Relaxed crystal structures

LuCu (Cmcm), relaxed in r2SCAN:
{"group": "Cmcm", "cell": {"a": 3.568, "b": 10.077, "c": 4.391}, "sites": [["Lu", "4c", 0, 0.1406, 0.25], ["Cu", "4c", 0, 0.4266, 0.25]]}

ZrCu (Cmcm), relaxed in r2SCAN:
{"group": "Cmcm", "cell": {"a": 3.246, "b": 10.43, "c": 4.111}, "sites": [["Zr", "4c", 0, 0.1503, 0.25], ["Cu", "4c", 0, 0.4294, 0.25]]}

ThTc (Cmcm), relaxed in r2SCAN:
{"group": "Cmcm", "cell": {"a": 4.031, "b": 12.014, "c": 3.815}, "sites": [["Th", "4c", 0, 0.1377, 0.25], ["Tc", "4c", 0, 0.4193, 0.25]]}
